Relaxed point defects in PdPtCd2Sm4O12 (R3)

Each is one defect in a periodic cell, named by the atoms that it adds and removes. Nearby atoms may have rearranged, and its site needn't be the most stable one. Unless it was free, the lattice is the bulk crystal's, which may come from another functional.

One O vacancy (Cd6O35Pd3Pt3Sm12, charge +2), loosely relaxed in r2SCAN:
59
Lattice="-8.5895 -4.9592 0 -8.5895 4.9592 0 -2.8632 -1.6531 -9.4675" pbc="T T T"
Pd -14.306 -1.68 -9.368
Pd -19.995 -1.642 -9.385
Pd -8.624 -1.643 -9.401
O -10.417 -5.131 -8.494
O -4.608 -1.343 -8.455
O -10.859 1.626 -8.46
O -13.67 -3.334 -8.364
O -7.97 -3.277 -8.365
O -16.084 -1.351 -8.4
O -10.35 -1.318 -8.387
O -13.201 -0.281 -8.364
O -7.459 -0.274 -8.429
Sm -5.738 -3.298 -7.769
Sm -8.553 1.656 -7.813
Sm -11.449 -3.222 -7.726
Cd -8.608 -4.962 -6.905
Cd -11.462 0.02 -6.872
Cd -5.694 -0.003 -6.838
O -9.497 0.353 -5.958
O -7.026 1.527 -5.961
O -9.859 -3.48 -5.859
O -6.381 -1.872 -5.893
O -12.755 1.515 -5.882
O -9.291 3.103 -5.891
O -12.349 -4.595 -5.844
O -12.065 -1.841 -5.822
O -15.265 0.348 -5.843
Sm -8.579 -1.67 -5.361
Sm -14.284 -1.659 -5.341
Sm -2.889 -1.658 -5.243
Pt -8.593 1.623 -4.695
Pt -11.42 -3.316 -4.593
Pt -5.738 -3.308 -4.619
O -7.949 -0.023 -3.673
O -7.425 2.923 -3.652
O -7.511 -3.053 -3.588
O -13.163 -3.001 -3.571
O -4.625 -1.947 -3.553
O -13.715 0.001 -3.581
O -10.302 1.884 -3.585
O -10.773 -4.912 -3.508
O -10.31 -1.989 -3.511
Sm -17.08 -0.136 -3.24
Sm -5.722 0.03 -3.069
Sm -11.472 -0.041 -3.035
Cd -8.56 -1.656 -2.146
Cd -14.335 -1.635 -2.061
Cd -11.425 3.308 -2.064
O -6.669 -1.273 -1.167
O -4.199 -0.167 -1.166
O -15.653 -0.021 -1.246
O -12.037 1.399 -1.169
O -6.421 1.426 -1.183
O -9.427 3.758 -1.245
O -12.383 -1.296 -1.113
O -9.875 -0.257 -1.119
Sm -5.654 -3.252 -0.677
Sm -8.643 1.628 -0.687
Sm -11.561 -3.328 -0.597

One Sm vacancy (Cd6O36Pd3Pt3Sm11, charge -3), loosely relaxed in r2SCAN:
59
Lattice="-8.5895 -4.9592 0 -8.5895 4.9592 0 -2.8632 -1.6531 -9.4675" pbc="T T T"
Pd -8.585 -1.653 -9.421
Pd -14.319 -1.648 -9.395
Pd -11.445 3.305 -9.175
O -10.378 -1.411 -8.458
O -7.486 -0.222 -8.461
O -13.815 -3.29 -8.356
O -7.916 -3.297 -8.387
O -13.145 -0.394 -8.354
O -15.962 -1.271 -8.282
O -10.259 -5.314 -8.152
O -4.612 -1.264 -8.246
O -10.912 1.588 -8.233
Sm -11.526 -3.384 -7.984
Sm -14.196 1.639 -7.986
Sm -8.63 1.751 -7.985
Cd -11.422 -0.073 -6.786
Cd -5.812 0.008 -6.83
Cd -8.562 -4.909 -6.642
O -12.391 -4.57 -6.005
O -9.979 -3.364 -6.048
O -12.232 -1.899 -5.991
O -6.406 -1.919 -6.036
O -9.425 0.281 -6
O -15.117 0.401 -6.032
O -7.05 1.544 -6.005
O -12.703 1.554 -5.991
O -9.246 3.004 -6.014
Sm -14.408 -1.629 -5.363
Sm -2.818 -1.587 -5.411
Sm -8.567 -1.738 -5.331
Pt -11.515 -3.3 -4.73
Pt -5.693 -3.272 -4.733
Pt -8.577 1.611 -4.723
O -13.239 -3.036 -3.661
O -7.407 -2.936 -3.708
O -4.589 -1.89 -3.7
O -7.927 -0.026 -3.668
O -2.342 -0.002 -3.738
O -10.331 1.862 -3.665
O -7.443 2.939 -3.703
O -10.421 -1.923 -3.639
O -13.638 0.056 -3.648
Sm -11.462 0.005 -3.007
Sm -5.712 -0.01 -3.029
Cd -8.565 -1.856 -2.197
Cd -14.514 -1.55 -2.2
Cd -2.68 -1.541 -2.226
O -6.616 -1.335 -1.159
O -9.865 -0.241 -1.168
O -4.118 -0.131 -1.163
O -6.414 1.435 -1.18
O -12.473 -1.256 -1.15
O -12.05 1.517 -1.146
Sm -11.431 -3.253 -0.617
O -9.13 -3.2 -0.583
O -15.363 -0.38 -0.57
Sm -8.636 1.64 -0.606
O -9.804 3.605 -0.623
Sm -14.269 1.628 -0.506

One Sm vacancy (Cd6O36Pd3Pt3Sm11, charge -2, atomic moments summing to 0.9 μB), loosely relaxed in r2SCAN:
59
Lattice="-8.5895 -4.9592 0 -8.5895 4.9592 0 -2.8632 -1.6531 -9.4675" pbc="T T T"
Pd -8.586 -1.652 -9.422
Pd -14.318 -1.648 -9.388
Pd -11.445 3.302 -9.175
O -7.926 -3.292 -8.381
O -10.366 -1.408 -8.442
O -7.492 -0.231 -8.448
O -13.812 -3.28 -8.335
O -15.96 -1.267 -8.275
O -13.15 -0.397 -8.335
O -4.599 -1.271 -8.223
O -10.906 1.595 -8.219
O -10.264 -5.325 -8.141
Sm -11.519 -3.389 -8.003
Sm -14.205 1.638 -7.994
Sm -8.621 1.754 -8.004
Cd -11.414 -0.067 -6.799
Cd -5.814 0.008 -6.823
Cd -8.56 -4.909 -6.659
O -12.388 -4.555 -6.01
O -9.974 -3.372 -6.03
O -12.189 -1.891 -5.964
O -6.4 -1.924 -6.034
O -9.426 0.301 -5.975
O -15.126 0.395 -6.008
O -12.717 1.528 -5.981
O -7.059 1.55 -6.006
O -9.253 3.013 -5.999
Sm -2.848 -1.602 -5.465
Sm -8.561 -1.726 -5.353
Sm -14.373 -1.634 -5.41
Pt -11.504 -3.302 -4.73
Pt -5.7 -3.277 -4.73
Pt -8.584 1.626 -4.727
O -13.239 -3.031 -3.68
O -7.384 -2.913 -3.704
O -4.575 -1.888 -3.732
O -13.65 0.04 -3.657
O -7.939 -0.017 -3.681
O -2.386 0.016 -3.746
O -10.333 1.876 -3.682
O -7.44 2.896 -3.716
O -10.409 -1.929 -3.648
Sm -11.467 0.004 -3.004
Sm -5.717 -0.016 -3.023
Cd -8.573 -1.847 -2.189
Cd -2.689 -1.553 -2.223
Cd -14.501 -1.548 -2.196
O -6.62 -1.332 -1.162
O -9.867 -0.235 -1.164
O -4.119 -0.13 -1.17
O -6.415 1.438 -1.187
O -12.465 -1.26 -1.144
O -12.055 1.511 -1.146
Sm -11.431 -3.256 -0.591
O -9.129 -3.204 -0.58
O -15.367 -0.382 -0.574
Sm -8.634 1.64 -0.587
O -9.806 3.606 -0.624
Sm -14.275 1.628 -0.503

One Cd vacancy (Cd5O36Pd3Pt3Sm12, charge -2), loosely relaxed in r2SCAN:
59
Lattice="-8.5895 -4.9592 0 -8.5895 4.9592 0 -2.8632 -1.6531 -9.4675" pbc="T T T"
Pd -11.418 -6.579 -9.371
Pd -14.308 -1.691 -9.354
Pd -8.635 -1.633 -9.357
O -10.257 -5.193 -8.401
O -13.683 -3.388 -8.379
O -16.065 -1.373 -8.378
O -10.398 -1.326 -8.363
O -4.591 -1.33 -8.386
O -13.187 -0.306 -8.356
O -7.494 -0.288 -8.355
O -10.821 1.657 -8.398
O -8.015 -3.276 -8.328
Sm -5.729 -3.292 -8.038
Sm -11.449 -3.308 -7.892
Sm -8.595 1.658 -7.86
Cd -17.203 -0.018 -6.82
Cd -11.463 0.041 -6.821
Cd -5.687 -0.013 -6.822
O -15.152 0.338 -6.096
O -9.918 -3.404 -5.958
O -12.171 -1.905 -6.019
O -6.415 -1.946 -6.048
O -9.443 0.37 -5.958
O -7.005 1.574 -6.017
O -12.715 1.606 -5.922
O -9.323 3.081 -5.856
O -12.314 -4.657 -5.847
Sm -8.577 -1.661 -5.437
Sm -14.313 -1.632 -5.363
Sm -2.869 -1.655 -4.96
Pt -11.467 -3.246 -4.679
Pt -14.357 1.617 -4.748
Pt -8.527 1.639 -4.684
O -7.584 -3.161 -3.757
O -10.395 -1.764 -3.711
O -13.655 0.012 -3.663
O -7.771 -0.034 -3.727
O -13.212 -3.03 -3.622
O -16.068 -1.9 -3.643
O -10.903 -4.789 -3.491
O -4.739 -2.07 -3.546
O -10.156 1.906 -3.509
Sm -17.318 -0.081 -2.932
Sm -5.566 -0.066 -2.918
Sm -11.46 0.159 -2.916
Cd -8.583 -1.65 -2.241
Cd -14.316 -1.642 -2.123
O -9.204 -3.469 -1.138
O -12.365 -1.326 -1.126
O -6.707 -1.271 -1.125
O -9.854 -0.211 -1.115
O -15.57 -0.109 -1.15
O -6.422 1.459 -1.138
O -9.567 3.742 -1.052
O -4.176 -0.249 -1.026
O -12.021 1.463 -1.037
Sm -11.439 -3.406 -0.654
Sm -5.65 -3.235 -0.64
Sm -8.681 1.697 -0.646

One Pd vacancy (Cd6O36Pd2Pt3Sm12, charge -4), loosely relaxed in r2SCAN:
59
Lattice="-8.5895 -4.9592 0 -8.5895 4.9592 0 -2.8632 -1.6531 -9.4675" pbc="T T T"
Pd -8.594 -1.659 -9.451
Pd -14.321 -1.647 -9.461
O -13.67 -3.243 -8.414
O -7.773 -3.167 -8.362
O -10.363 -1.608 -8.442
O -16.004 -1.429 -8.368
O -13.274 -0.281 -8.407
O -7.662 -0.163 -8.438
O -4.73 -1.145 -8.192
O -10.928 1.422 -8.163
O -10.101 -5.262 -8.114
Sm -11.456 -3.542 -7.882
Sm -5.526 -3.168 -7.878
Sm -8.782 1.737 -7.874
Cd -5.867 0.082 -6.864
Cd -8.474 -4.876 -6.764
Cd -11.44 -0.171 -6.815
O -12.224 -1.969 -5.985
O -15.111 0.408 -6.002
O -12.42 -4.611 -5.852
O -9.925 -3.414 -5.924
O -9.457 0.311 -5.889
O -12.69 1.515 -5.894
O -7.053 1.566 -5.928
O -9.224 3.085 -5.909
O -6.365 -1.84 -5.841
Sm -14.376 -1.625 -5.363
Sm -2.824 -1.623 -5.435
Sm -8.567 -1.709 -5.346
Pt -11.473 -3.302 -4.672
Pt -14.282 1.644 -4.67
Pt -8.6 1.664 -4.664
O -13.272 -3.05 -3.704
O -10.349 -1.86 -3.719
O -4.564 -1.916 -3.689
O -13.626 -0.057 -3.723
O -7.907 -0.027 -3.696
O -10.384 1.945 -3.707
O -10.762 -4.897 -3.598
O -7.472 -3.109 -3.639
O -16.126 -1.864 -3.632
Sm -11.447 0.031 -3.077
Sm -5.701 -0.036 -3.083
Sm -8.578 -4.951 -2.533
Cd -14.194 -1.768 -2.092
Cd -2.986 -1.708 -2.099
Cd -8.557 -1.477 -2.093
O -12.186 -1.389 -1.255
O -9.887 0.074 -1.256
O -6.53 1.327 -1.262
O -6.488 -1.385 -1.235
O -4.157 0.004 -1.234
O -12.305 1.344 -1.235
O -15.461 -0.426 -1.052
O -9.038 -3.247 -1.036
O -9.8 3.716 -1.048
Sm -11.209 -3.383 -0.533
Sm -14.51 1.485 -0.454
Sm -8.636 1.899 -0.502

One Pt vacancy (Cd6O36Pd3Pt2Sm12, charge -4), loosely relaxed in r2SCAN:
59
Lattice="-8.5895 -4.9592 0 -8.5895 4.9592 0 -2.8632 -1.6531 -9.4675" pbc="T T T"
Pd -8.608 -1.653 -9.401
Pd -14.328 -1.643 -9.392
Pd -11.419 3.294 -9.398
O -7.484 -0.223 -8.457
O -10.292 -5.238 -8.42
O -13.637 -3.331 -8.438
O -10.394 -1.39 -8.432
O -4.596 -1.442 -8.38
O -16.088 -1.348 -8.428
O -10.787 1.608 -8.437
O -7.933 -3.237 -8.325
O -13.256 -0.251 -8.35
Sm -8.583 1.685 -7.851
Sm -11.424 -3.342 -7.838
Sm -5.72 -3.3 -7.336
Cd -8.731 -5.021 -6.823
Cd -11.317 -0.124 -6.811
Cd -5.694 0.187 -6.828
O -12.208 -4.705 -5.978
O -9.876 -3.29 -5.969
O -12.273 -1.985 -6.002
O -9.297 0.236 -6.014
O -7.016 1.754 -6.018
O -9.472 2.987 -5.996
O -6.133 -1.614 -5.803
O -15.538 0.456 -5.81
O -12.638 1.199 -5.817
Sm -8.291 -1.756 -5.283
Sm -14.372 -1.355 -5.259
Sm -11.691 3.102 -5.211
Pt -11.46 -3.316 -4.712
Pt -8.595 1.657 -4.748
O -13.238 -3.279 -3.694
O -10.54 -1.807 -3.679
O -7.911 0.053 -3.699
O -10.302 1.847 -3.656
O -7.566 3.06 -3.697
O -10.619 -4.822 -3.607
O -7.58 -2.792 -3.441
O -4.372 -1.975 -3.373
O -13.81 -0.227 -3.426
Sm -8.386 -4.814 -3.094
Sm -5.724 -0.248 -3.106
Sm -11.662 0.082 -3.095
Cd -14.314 -1.839 -2.099
Cd -8.736 -1.561 -2.132
Cd -2.733 -1.575 -2.044
O -9.928 -0.087 -1.185
O -4.199 -0.129 -1.166
O -6.493 1.331 -1.238
O -9.382 3.711 -1.248
O -9.212 -3.495 -1.09
O -12.347 -1.328 -1.13
O -6.699 -1.303 -1.093
O -15.55 -0.157 -1.129
O -12.083 1.436 -1.146
Sm -5.692 -3.281 -0.675
Sm -11.432 -3.357 -0.61
Sm -8.646 1.674 -0.595

One interstitial O atom (Cd6O37Pd3Pt3Sm12, charge -2), loosely relaxed in r2SCAN:
61
Lattice="-8.5895 -4.9592 0 -8.5895 4.9592 0 -2.8632 -1.6531 -9.4675" pbc="T T T"
Pd -2.895 -1.635 -9.466
Pd -8.622 -1.647 -9.293
Pd -14.381 -1.706 -9.208
O -16.274 -1.324 -8.482
O -10.399 -5.237 -8.422
O -4.576 -1.339 -8.375
O -10.856 1.724 -8.378
O -8.092 -3.337 -8.33
O -13.213 -0.328 -8.26
O -13.875 -3.375 -8.161
O -7.475 -0.45 -8.171
Sm -8.593 1.544 -8.166
O -10.226 -1.348 -8.125
Sm -5.771 -3.297 -7.974
Sm -11.572 -3.277 -7.945
Cd -17.227 -0.214 -6.788
Cd -11.465 0.162 -6.734
Cd -5.963 0.106 -6.488
O -15.853 -2.92 -6.26
O -6.518 -2.015 -6.166
O -9.975 -3.553 -6.056
O -12.062 -1.847 -6.062
O -12.874 1.666 -6.091
O -15.193 0.319 -6.035
O -9.409 0.559 -6.045
O -12.488 -4.48 -5.894
Sm -8.722 -1.651 -5.873
Sm -14.211 -1.572 -5.369
Sm -2.976 -1.566 -5.371
O -9.29 3.428 -5.089
Pt -5.825 -3.26 -4.777
Pt -11.447 -3.222 -4.724
Pt -8.362 1.622 -4.634
O -7.349 -0.101 -4.484
O -10.277 -1.737 -3.898
O -7.622 -3.15 -3.81
O -11.235 1.983 -3.781
O -5.012 -1.687 -3.728
O -13.601 0.113 -3.673
O -13.119 -2.901 -3.606
O -7.219 2.921 -3.572
O -10.96 -4.797 -3.527
Sm -17.266 -0.139 -3.172
Sm -5.764 0.226 -2.911
Sm -11.314 0.084 -2.847
O -9.04 0.893 -2.777
Cd -8.56 -1.585 -2.445
Cd -3.008 -1.628 -2.183
Cd -14.231 -1.501 -2.14
O -9.25 -3.479 -1.245
O -15.643 -0.09 -1.246
O -9.57 3.633 -1.186
O -6.796 -1.152 -1.132
O -4.151 -0.177 -1.025
O -12.067 1.466 -0.966
O -12.456 -1.367 -0.912
O -6.324 1.647 -0.86
O -9.805 -0.505 -0.674
Sm -5.806 -3.227 -0.642
Sm -8.664 1.575 -0.588
Sm -11.381 -3.347 -0.495

One interstitial Cd atom (Cd7O36Pd3Pt3Sm12, charge +2), loosely relaxed in r2SCAN:
61
Lattice="-8.5895 -4.9592 0 -8.5895 4.9592 0 -2.8632 -1.6531 -9.4675" pbc="T T T"
Pd -8.586 -1.695 -9.434
Pd -14.341 -1.596 -9.366
Pd -2.916 -1.621 -9.31
Cd -8.808 -4.938 -8.705
O -4.759 -1.425 -8.576
O -7.533 -0.152 -8.619
O -13.658 -3.321 -8.537
O -10.309 -1.363 -8.394
O -10.73 1.671 -8.415
O -13.078 -0.424 -8.307
Sm -14.347 1.557 -8.07
O -8.029 -2.979 -7.971
O -15.865 -1.494 -8.016
O -10.794 -5.389 -7.842
Sm -11.524 -3.193 -7.686
Sm -8.573 1.637 -7.688
Cd -5.746 -0.011 -7.081
Cd -11.381 0.083 -6.858
O -12.65 1.713 -6.189
O -14.917 0.331 -6.1
O -6.319 -1.843 -6.036
Cd -16.965 -0.052 -6.025
O -9.906 -3.534 -5.872
O -9.446 0.28 -5.768
O -9.226 2.986 -5.835
O -12.636 -4.413 -5.687
O -11.95 -1.743 -5.716
O -6.85 1.331 -5.592
Sm -2.854 -1.479 -5.517
Sm -8.481 -1.742 -5.42
Sm -14.2 -1.71 -5.313
Pt -14.151 1.688 -4.89
Pt -11.393 -3.297 -4.553
Pt -8.56 1.608 -4.543
O -13.485 0.099 -3.752
O -7.265 -3.189 -3.733
O -4.618 -1.883 -3.71
O -10.425 1.896 -3.697
O -16.049 -1.797 -3.636
O -7.947 -0.108 -3.564
O -2.207 -0.031 -3.622
O -10.062 -2.16 -3.525
O -13.023 -2.849 -3.402
Sm -5.65 0.171 -3.353
Sm -11.215 -0.22 -3.283
Sm -8.661 -4.854 -2.864
Sm -14.068 1.615 -2.055
Cd -11.346 3.258 -2.132
Cd -14.461 -1.667 -1.915
Cd -8.491 -1.565 -1.9
O -6.446 1.221 -1.38
O -12.445 -1.038 -1.296
O -4.193 -0.209 -1.29
O -10.008 -0.015 -1.288
O -9.367 3.667 -1.171
O -9.286 -3.48 -1.081
O -6.557 -1.647 -0.874
O -15.468 0.137 -0.949
Sm -11.577 -3.223 -0.849
O -12.239 1.781 -0.652
Sm -8.563 1.609 -0.587

One interstitial Pd atom (Cd6O36Pd4Pt3Sm12, charge +4), loosely relaxed in r2SCAN:
61
Lattice="-8.5895 -4.9592 0 -8.5895 4.9592 0 -2.8632 -1.6531 -9.4675" pbc="T T T"
Pd -14.335 -1.678 -9.307
Pd -8.601 -1.611 -9.31
O -16.147 -1.306 -8.46
O -8.014 -3.308 -8.394
O -4.373 -1.462 -8.39
O -13.197 -0.223 -8.383
O -10.487 -5.35 -8.323
O -13.764 -3.342 -8.252
O -10.277 -1.219 -8.267
O -7.348 -0.423 -8.266
O -10.802 1.893 -8.33
Sm -11.43 -3.178 -8.085
Sm -8.485 1.549 -8.051
Sm -5.826 -3.264 -7.714
Pd -2.831 -1.635 -7.029
Cd -17.122 -0.077 -6.885
Cd -11.556 -0.035 -6.748
Cd -5.743 0.116 -6.648
O -9.875 -3.529 -6.079
O -12.129 -2.118 -6.132
O -9.552 0.432 -6.05
O -7.22 1.713 -6.123
O -15.096 0.409 -5.955
O -12.569 1.804 -5.98
O -6.398 -1.828 -5.907
O -3.674 -0.08 -5.858
O -9.656 3.237 -5.795
Sm -8.667 -1.63 -5.639
Sm -14.282 -1.685 -5.429
Pt -11.411 -3.451 -4.795
Pt -8.694 1.672 -4.755
Pt -5.711 -3.233 -4.646
Sm -11.564 3.143 -4.309
O -10.372 -1.96 -3.879
O -13.192 -3.096 -3.769
O -7.511 -3.027 -3.836
O -16.042 -1.945 -3.766
O -7.899 0.069 -3.82
O -13.543 0.039 -3.733
O -2.255 0.102 -3.397
Sm -17.146 0.004 -3.263
O -10.162 1.678 -3.306
O -4.945 -2.031 -3.147
Sm -11.428 -0.198 -2.908
Sm -5.798 0.126 -2.9
Cd -8.564 -1.68 -2.357
Cd -14.344 -1.612 -2.231
O -15.527 0.047 -1.397
Cd -11.295 3.391 -1.404
O -9.21 3.606 -1.379
O -9.242 -3.522 -1.331
O -12 1.382 -1.155
O -4.182 -0.105 -1.089
O -12.46 -1.328 -1.024
O -6.888 -1.168 -0.972
O -6.35 1.589 -0.999
O -9.812 -0.453 -0.918
Sm -5.63 -3.147 -0.837
Sm -8.628 1.489 -0.674
Sm -11.402 -3.258 -0.563
Pd -17.076 0.028 -0.2

One interstitial Pd atom (Cd6O36Pd4Pt3Sm12, charge +3, atomic moments summing to 0.9 μB), relaxed in r2SCAN:
61
Lattice="-8.5895 -4.9592 0 -8.5895 4.9592 0 -2.8632 -1.6531 -9.4675" pbc="T T T"
Pd -14.329 -1.682 -9.311
Pd -8.58 -1.604 -9.305
O -10.347 -5.186 -8.571
O -16.14 -1.343 -8.451
O -7.95 -3.273 -8.373
O -4.328 -1.413 -8.377
O -13.189 -0.22 -8.383
O -10.735 1.947 -8.355
O -13.748 -3.348 -8.267
O -10.264 -1.202 -8.259
O -7.318 -0.429 -8.26
Sm -11.416 -3.166 -8.1
Sm -8.465 1.528 -8.01
Sm -5.755 -3.243 -7.682
Pd -2.733 -1.563 -7.05
Cd -17.14 -0.061 -6.924
Cd -11.542 -0.036 -6.735
Cd -5.704 0.097 -6.662
O -9.888 -3.518 -6.084
O -12.14 -2.115 -6.126
O -7.191 1.677 -6.083
O -15.146 0.384 -5.954
O -9.542 0.434 -6.039
O -6.382 -1.836 -5.866
O -3.647 -0.053 -5.875
O -12.677 1.628 -5.847
O -9.605 3.275 -5.735
Sm -8.658 -1.643 -5.611
Sm -14.287 -1.684 -5.412
Pt -11.427 -3.446 -4.789
Pt -8.681 1.673 -4.729
Pt -5.761 -3.293 -4.617
Sm -11.623 3.113 -4.392
O -10.403 -1.94 -3.87
O -13.205 -3.11 -3.764
O -7.59 -3.034 -3.832
O -7.92 0.047 -3.795
O -13.589 -0.016 -3.705
O -7.452 2.99 -3.727
O -2.315 0.07 -3.396
Sm -17.203 -0.025 -3.294
O -10.188 1.714 -3.313
O -4.966 -2.06 -3.147
Sm -11.447 -0.176 -2.917
Sm -5.808 0.105 -2.902
Cd -8.581 -1.681 -2.345
Cd -14.342 -1.617 -2.205
O -15.55 0.061 -1.477
Cd -11.326 3.362 -1.468
O -9.275 -3.536 -1.381
O -9.245 3.612 -1.34
O -4.185 -0.105 -1.099
O -12.035 1.367 -1.146
O -12.432 -1.337 -1.035
O -6.877 -1.133 -0.982
O -6.341 1.588 -0.996
O -9.803 -0.416 -0.927
Sm -5.673 -3.147 -0.795
Sm -8.615 1.52 -0.662
Sm -11.394 -3.28 -0.57
Pd -17.054 0.067 -0.227

One interstitial Pt atom (Cd6O36Pd3Pt4Sm12, charge +4), relaxed in r2SCAN:
61
Lattice="-8.5895 -4.9592 0 -8.5895 4.9592 0 -2.8632 -1.6531 -9.4675" pbc="T T T"
Pd -14.338 -1.657 -9.358
Pd -8.577 -1.633 -9.354
O -10.421 -5.281 -8.395
O -7.926 -3.294 -8.398
O -4.536 -1.574 -8.408
O -16.084 -1.347 -8.374
O -13.272 -0.213 -8.366
O -10.773 1.729 -8.369
O -13.728 -3.294 -8.304
O -10.276 -1.3 -8.281
O -7.392 -0.363 -8.312
Sm -11.442 -3.229 -7.929
Sm -8.491 1.589 -7.886
Sm -5.828 -3.334 -7.516
Cd -17.151 0.015 -6.896
Cd -11.505 -0.02 -6.819
Cd -5.718 0.003 -6.794
Sm -11.397 3.276 -6.603
O -12.291 -4.636 -6.042
O -9.875 -3.469 -5.961
O -12.097 -1.95 -5.958
O -9.547 0.435 -5.947
O -7.082 1.483 -5.908
O -9.234 3.117 -5.935
O -12.694 1.535 -5.776
O -6.383 -1.819 -5.749
O -15.288 0.371 -5.71
Sm -14.314 -1.703 -5.384
Sm -8.649 -1.605 -5.386
Pt -11.455 -3.361 -4.743
Pt -8.623 1.674 -4.694
Pt -5.725 -3.297 -4.556
O -13.211 -3.085 -3.738
O -10.383 -1.978 -3.689
Pt -2.909 -1.652 -3.66
O -7.413 2.958 -3.668
O -7.476 -2.977 -3.604
O -13.646 -0.022 -3.621
O -8.074 0.031 -3.614
O -10.918 -4.8 -3.517
O -10.131 1.98 -3.47
O -4.753 -2.075 -3.357
Sm -17.051 -0.007 -3.166
Sm -11.446 -0.101 -2.982
Sm -5.886 0.095 -2.974
Cd -14.296 -1.652 -2.132
Cd -8.634 -1.701 -2.122
O -9.303 -3.618 -1.284
O -15.594 -0.074 -1.308
O -9.311 3.614 -1.334
O -4.218 -0.082 -1.199
O -12.122 1.358 -1.193
O -12.362 -1.299 -1.137
O -6.731 -1.229 -1.079
O -9.872 -0.209 -1.074
O -6.351 1.477 -1.107
Cd -11.374 3.335 -0.995
Sm -11.445 -3.278 -0.566
Sm -5.744 -3.276 -0.649
Sm -8.549 1.588 -0.567
Pd -17.141 -0.033 -0.076

One interstitial Pt atom (Cd6O36Pd3Pt4Sm12, charge +2), loosely relaxed in r2SCAN:
61
Lattice="-8.5895 -4.9592 0 -8.5895 4.9592 0 -2.8632 -1.6531 -9.4675" pbc="T T T"
Pd -8.611 -1.778 -9.364
Pd -14.277 -1.651 -9.433
Pd -3 -1.631 -9.375
Pt -17.552 -0.313 -8.756
O -10.902 -4.878 -8.562
O -4.784 -1.495 -8.515
O -13.835 -3.332 -8.372
O -10.307 -1.327 -8.364
O -13.055 -0.42 -8.356
O -15.852 -1.328 -8.283
O -7.546 -0.381 -8.312
O -10.741 1.825 -8.242
O -8.154 -3.468 -8.146
Sm -14.388 1.449 -8.003
Sm -8.499 1.66 -7.72
Sm -11.678 -3.008 -7.649
Cd -5.719 -0.131 -6.896
Cd -11.405 0.122 -6.85
Cd -8.537 -4.814 -6.177
O -6.488 -2.035 -6.093
O -12.781 1.636 -6.111
O -15.028 0.238 -5.987
O -9.967 -3.298 -5.914
O -9.185 3.087 -5.879
O -12.465 -4.495 -5.817
O -9.47 0.402 -5.846
O -6.922 1.388 -5.727
O -12.056 -1.654 -5.624
Sm -2.862 -1.612 -5.464
Sm -8.562 -1.582 -5.279
Sm -14.268 -1.73 -5.178
Pt -14.276 1.64 -4.806
Pt -11.428 -3.261 -4.567
Pt -8.571 1.654 -4.584
O -10.752 -5.003 -3.755
O -4.687 -1.864 -3.729
O -10.399 1.959 -3.713
O -7.377 -3.193 -3.622
O -10.193 -2.017 -3.556
O -13.611 0.119 -3.561
O -8.013 0.012 -3.514
O -7.42 3.011 -3.494
O -13.08 -2.954 -3.385
Sm -11.302 -0.089 -3.099
Sm -5.749 0.131 -3.094
Sm -17.243 -0.07 -2.964
Cd -11.295 3.344 -2.156
Sm -5.519 -3.162 -1.906
Cd -8.613 -1.828 -1.884
Cd -14.361 -1.571 -1.935
O -9.506 -3.729 -1.283
O -6.618 -1.256 -1.31
O -12.358 -1.208 -1.214
O -9.848 -0.181 -1.206
O -11.982 1.491 -1.182
O -4.177 -0.358 -1.149
O -6.228 1.391 -1.105
O -9.347 3.539 -1.124
O -15.463 0.042 -0.801
Sm -11.673 -3.338 -0.641
Sm -8.493 1.524 -0.624

One interstitial Pt atom (Cd6O36Pd3Pt4Sm12, charge +3, atomic moments summing to 0.9 μB), relaxed in r2SCAN:
61
Lattice="-8.5895 -4.9592 0 -8.5895 4.9592 0 -2.8632 -1.6531 -9.4675" pbc="T T T"
Pd -14.331 -1.661 -9.38
Pd -8.572 -1.629 -9.333
O -10.394 -5.28 -8.375
O -7.919 -3.298 -8.403
O -4.51 -1.564 -8.376
O -16.082 -1.362 -8.39
O -13.258 -0.199 -8.402
O -13.729 -3.302 -8.32
O -10.259 -1.265 -8.256
O -7.375 -0.369 -8.295
O -10.758 1.732 -8.342
Sm -11.428 -3.225 -7.957
Sm -8.483 1.59 -7.851
Sm -5.814 -3.336 -7.53
Cd -8.559 -4.918 -6.883
Cd -11.547 -0.024 -6.809
Cd -5.689 -0.023 -6.775
Sm -11.362 3.254 -6.562
O -12.248 -4.637 -6.096
O -9.878 -3.385 -6.051
O -12.145 -1.961 -5.994
O -9.185 3.121 -5.953
O -9.622 0.476 -5.891
O -7.095 1.408 -5.878
O -6.42 -1.843 -5.751
O -15.243 0.308 -5.786
O -12.712 1.548 -5.755
Sm -14.327 -1.759 -5.375
Sm -8.674 -1.563 -5.393
Pt -11.431 -3.356 -4.782
Pt -8.643 1.706 -4.658
Pt -5.781 -3.338 -4.562
O -10.692 -4.853 -3.69
O -13.19 -3.163 -3.741
O -10.407 -1.931 -3.724
Pt -3.091 -1.563 -3.68
O -7.555 -3.017 -3.648
O -13.647 -0.057 -3.64
O -7.37 2.92 -3.624
O -8.122 0.068 -3.548
O -10.189 2.084 -3.449
O -4.899 -2.115 -3.272
Sm -17.028 -0.074 -3.13
Sm -11.421 -0.005 -3.044
Sm -5.924 0.104 -2.942
Cd -8.672 -1.724 -2.149
Cd -14.242 -1.646 -2.124
O -15.557 -0.081 -1.26
O -9.281 3.61 -1.282
O -9.296 -3.621 -1.249
O -12.308 -1.302 -1.18
O -4.214 -0.101 -1.187
O -12.133 1.352 -1.199
O -9.868 -0.191 -1.097
O -6.318 1.503 -1.07
Cd -11.344 3.318 -1.053
O -6.802 -1.205 -1.022
Sm -5.739 -3.245 -0.656
Sm -11.441 -3.281 -0.557
Sm -8.528 1.577 -0.571
Pd -17.116 -0.029 -0.04
